Relaxed structures: P42/mnm MoO2(100) on Amm2 BaTiO3(100)

6 cells of MoO2(100) on 5 of BaTiO3(100), with [01-1] along [010]; the film is strained by +2.7% and −1.6% in the plane and −0.4% along its normal. The learned potential PET-MAD placed the film on the substrate, for up to three pairs of terminations. DFT then relaxed up to 6 Å on each side of the interface, with the rest of the substrate held and the rest of the film rigid, and the same atoms of each slab alone.

The strained slab of P42/mnm MoO2(100) alone (30 Mo and 60 O atoms), relaxed in r2SCAN+rVV10:
90
Lattice="-4.0028 4.0134 0 -12.0613 -8.0268 0 0 0 25.6" pbc="T T F"
O -13.939 -4.279 6.74
O -8.585 -2.941 6.74
O -3.23 -1.603 6.74
O -11.201 -3.643 6.754
O -5.846 -2.305 6.754
O -4.494 3.047 6.754
Mo -12.664 -3.573 8.017
Mo -7.309 -2.235 8.017
Mo -1.954 -0.898 8.017
Mo -15.306 -4.346 8.082
Mo -9.952 -3.008 8.082
Mo -4.597 -1.67 8.082
O -11.575 -2.073 8.746
O -6.22 -0.735 8.746
O -0.865 0.602 8.746
O -10.348 -6.77 8.751
O -8.996 -1.419 8.751
O -3.641 -0.081 8.751
O -12.302 -4.794 9.331
O -6.947 -3.457 9.33
O -5.596 1.895 9.33
O -9.572 -4.292 9.39
O -8.22 1.06 9.39
O -2.865 2.397 9.39
Mo -13.184 -6.257 10.418
Mo -10.803 -5.647 10.414
Mo -7.829 -4.919 10.418
Mo -9.451 -0.296 10.414
Mo -6.477 0.432 10.418
Mo -4.096 1.042 10.414
O -13.048 -2.285 11.333
O -7.693 -0.947 11.334
O -2.338 0.391 11.333
O -11.698 -7.07 11.437
O -10.346 -1.719 11.437
O -4.991 -0.381 11.437
O -13.679 -5.013 11.806
O -11.05 -4.35 11.811
O -8.324 -3.675 11.806
O -5.696 -3.012 11.811
O -6.972 1.677 11.806
O -4.344 2.34 11.811
Mo -15.314 -4.309 12.844
Mo -12.637 -3.64 12.844
Mo -9.96 -2.971 12.844
Mo -7.282 -2.303 12.844
Mo -4.605 -1.634 12.844
Mo -1.928 -0.965 12.844
O -14.247 -2.954 13.913
O -11.57 -2.285 13.913
O -8.893 -1.616 13.913
O -6.215 -0.947 13.913
O -3.538 -0.278 13.913
O -0.861 0.391 13.913
O -12.24 -4.95 14.27
O -9.562 -4.281 14.27
O -6.885 -3.612 14.27
O -8.21 1.07 14.27
O -5.533 1.739 14.27
O -2.856 2.408 14.27
Mo -13.306 -6.329 15.252
Mo -10.628 -5.66 15.252
Mo -7.951 -4.991 15.252
Mo -9.276 -0.308 15.252
Mo -6.599 0.36 15.252
Mo -3.921 1.029 15.252
O -11.701 -7.008 16.393
O -13.026 -2.326 16.393
O -10.349 -1.657 16.393
O -7.671 -0.988 16.393
O -4.994 -0.319 16.393
O -2.317 0.35 16.393
O -13.691 -5.081 16.817
O -11.014 -4.412 16.817
O -8.336 -3.743 16.817
O -5.659 -3.074 16.817
O -6.984 1.608 16.817
O -4.307 2.277 16.817
Mo -15.325 -4.294 17.662
Mo -12.647 -3.625 17.662
Mo -9.97 -2.956 17.662
Mo -7.292 -2.287 17.662
Mo -4.615 -1.618 17.662
Mo -1.938 -0.949 17.662
O -14.034 -3.769 18.972
O -11.357 -3.1 18.972
O -8.679 -2.432 18.972
O -6.002 -1.763 18.972
O -3.325 -1.094 18.972
O -0.647 -0.425 18.972

The interface (25 Ba, 30 Mo, 135 O and 25 Ti atoms), relaxed in r2SCAN+rVV10:
215
Lattice="-4.0028 4.0134 0 -12.0613 -8.0268 0 0 0 46.08" pbc="T T F"
O -14.007 -5.962 6.869
O -9.994 -5.962 6.869
Ba -12.046 -4.016 6.916
Ba -8.033 -4.016 6.916
O -9.983 -1.949 6.869
O -5.97 -1.949 6.869
Ba -8.022 -0.002 6.916
Ba -4.009 -0.002 6.916
O -5.959 2.065 6.869
Ba -3.998 4.011 6.916
Ti -10.077 -6.054 8.761
O -11.99 -5.98 8.775
O -14.016 -3.945 8.775
O -10.003 -3.945 8.775
O -5.99 -3.945 8.775
O -11.98 -1.967 8.775
Ti -10.067 -2.04 8.761
O -7.966 -1.967 8.775
Ti -6.053 -2.04 8.761
O -3.953 -1.967 8.775
O -5.979 0.068 8.775
O -1.966 0.068 8.775
Ti -6.043 1.973 8.761
O -3.943 2.046 8.775
Ti -2.029 1.973 8.761
O -14.008 -5.965 10.803
O -9.995 -5.965 10.803
Ba -16.058 -4.01 10.812
Ba -12.045 -4.01 10.812
Ba -8.031 -4.01 10.812
O -9.984 -1.951 10.803
O -5.971 -1.951 10.803
Ba -8.021 0.003 10.812
Ba -4.007 0.003 10.812
O -5.96 2.062 10.803
Ti -10.091 -6.062 12.774
O -11.975 -5.971 12.774
O -14.009 -3.932 12.774
O -9.995 -3.932 12.774
O -5.982 -3.932 12.774
O -11.964 -1.958 12.774
Ti -10.08 -2.048 12.774
O -7.951 -1.958 12.774
Ti -6.067 -2.048 12.774
O -3.937 -1.958 12.774
O -5.971 0.081 12.774
O -1.958 0.081 12.774
Ti -6.056 1.965 12.774
Ti -2.043 1.965 12.774
O -3.927 2.055 12.774
Ba -12.056 -8.021 14.759
O -14.008 -5.965 14.759
O -9.994 -5.965 14.759
Ba -12.045 -4.008 14.759
Ba -8.032 -4.008 14.759
O -9.984 -1.952 14.759
O -5.97 -1.952 14.759
Ba -8.021 0.005 14.759
Ba -4.008 0.005 14.759
O -5.96 2.062 14.759
Ti -10.091 -6.062 16.745
O -11.975 -5.971 16.745
O -14.009 -3.932 16.745
O -9.995 -3.932 16.745
O -5.982 -3.932 16.745
O -11.964 -1.958 16.745
Ti -10.08 -2.048 16.745
O -7.951 -1.958 16.745
Ti -6.067 -2.048 16.745
O -3.937 -1.958 16.745
O -5.971 0.081 16.745
O -1.958 0.081 16.745
Ti -6.056 1.965 16.745
Ti -2.043 1.965 16.745
O -3.927 2.055 16.745
Ba -12.056 -8.021 18.731
O -14.008 -5.965 18.731
O -9.994 -5.965 18.731
Ba -12.045 -4.008 18.731
Ba -8.032 -4.008 18.731
O -9.984 -1.952 18.731
O -5.97 -1.952 18.731
Ba -8.021 0.005 18.731
Ba -4.008 0.005 18.731
O -5.96 2.062 18.731
Ti -10.118 -6.08 20.67
O -11.963 -5.959 20.697
O -14.005 -3.913 20.689
O -9.986 -3.909 20.715
O -5.963 -3.92 20.718
Ti -10.083 -2.053 20.685
Ti -6.064 -2.061 20.713
O -7.93 -1.956 20.718
O -3.934 -1.956 20.734
O -11.938 -1.944 20.714
O -5.964 0.083 20.733
O -1.958 0.104 20.719
Ti -2.073 1.948 20.683
O -3.914 2.068 20.707
Ti -6.075 1.945 20.752
O -9.999 -5.977 22.659
O -13.996 -5.917 22.686
Ba -12.057 -3.993 22.728
Ba -8.008 -3.987 22.75
O -9.963 -1.933 22.718
O -5.931 2.075 22.698
O -5.988 -1.976 22.754
Ba -7.982 -0.013 22.82
Ba -4.015 0.011 22.805
Ba -0.023 0.01 22.778
Ti -10.116 -6.027 24.5
Ti -2.054 2.008 24.547
O -9.943 -3.93 24.566
Ti -10.135 -2.085 24.573
O -3.88 -1.941 24.581
O -11.915 -5.89 24.68
O -13.974 -3.833 24.719
Ti -6.048 -2.137 24.662
O -11.934 -1.935 24.655
O -9.938 0.058 24.734
O -1.918 0.22 24.695
Ti -6.075 1.951 24.686
O -3.87 2.107 24.658
O -7.859 -1.943 24.814
O -5.924 0.172 24.759
O -10.489 -2.87 26.808
O -5.22 -1.938 26.791
O -6.259 2.452 26.82
O -3.797 3.6 26.816
O -12.89 -4.586 27.278
O -7.556 -3.314 27.329
Mo -14.583 -4.086 28.049
Mo -9.158 -2.732 28.104
Mo -3.758 -1.352 28.097
Mo -11.689 -3.467 28.177
Mo -5.124 3.229 28.204
Mo -6.303 -2.196 28.25
O -13.329 -2.643 28.918
O -12.202 -7.252 28.974
O -7.979 -1.331 28.95
O -5.407 -0.579 28.964
O -2.7 0.093 28.952
O -10.775 -1.943 29.12
O -7.404 1.387 29.418
O -14.172 -5.232 29.497
O -11.326 -4.734 29.542
O -8.798 -3.93 29.531
O -4.686 1.944 29.508
O -5.952 -3.426 29.597
Mo -12.628 -6.069 30.528
Mo -5.895 0.609 30.54
Mo -9.657 -5.378 30.554
Mo -7.262 -4.754 30.573
Mo -8.26 -0.029 30.566
Mo -2.954 1.347 30.564
O -10.867 -6.736 31.469
O -9.491 -1.376 31.521
O -4.144 -0.034 31.486
O -12.162 -2.143 31.611
O -6.774 -0.813 31.597
O -1.446 0.544 31.588
O -6.151 1.92 31.937
O -12.859 -4.77 31.951
O -10.128 -4.12 31.976
O -7.498 -3.435 31.966
O -4.761 -2.771 31.952
O -3.433 2.581 31.973
Mo -14.444 -4.074 32.989
Mo -11.767 -3.405 32.989
Mo -9.09 -2.736 32.989
Mo -6.412 -2.067 32.989
Mo -3.735 -1.398 32.989
Mo -5.06 3.284 32.989
O -12.052 -7.401 34.058
O -13.377 -2.718 34.058
O -10.7 -2.05 34.058
O -8.023 -1.381 34.058
O -5.345 -0.712 34.058
O -2.668 -0.043 34.058
O -14.047 -5.384 34.415
O -11.37 -4.715 34.415
O -8.692 -4.046 34.415
O -6.015 -3.377 34.415
O -7.341 1.305 34.415
O -4.663 1.974 34.415
Mo -12.435 -6.093 35.397
Mo -9.758 -5.424 35.397
Mo -11.084 -0.742 35.397
Mo -8.406 -0.073 35.397
Mo -5.729 0.596 35.397
Mo -3.052 1.265 35.397
O -10.831 -6.773 36.538
O -12.156 -2.091 36.538
O -9.479 -1.422 36.538
O -6.801 -0.753 36.538
O -4.124 -0.084 36.538
O -1.447 0.585 36.538
O -12.821 -4.845 36.962
O -10.144 -4.176 36.962
O -7.466 -3.507 36.962
O -4.789 -2.838 36.962
O -6.114 1.844 36.962
O -3.437 2.513 36.962
Mo -14.454 -4.058 37.807
Mo -11.777 -3.389 37.807
Mo -9.1 -2.721 37.807
Mo -6.422 -2.052 37.807
Mo -3.745 -1.383 37.807
Mo -5.07 3.299 37.807
O -15.841 -4.203 39.117
O -13.164 -3.534 39.117
O -10.487 -2.865 39.117
O -7.809 -2.196 39.117
O -5.132 -1.527 39.117
O -2.454 -0.858 39.117
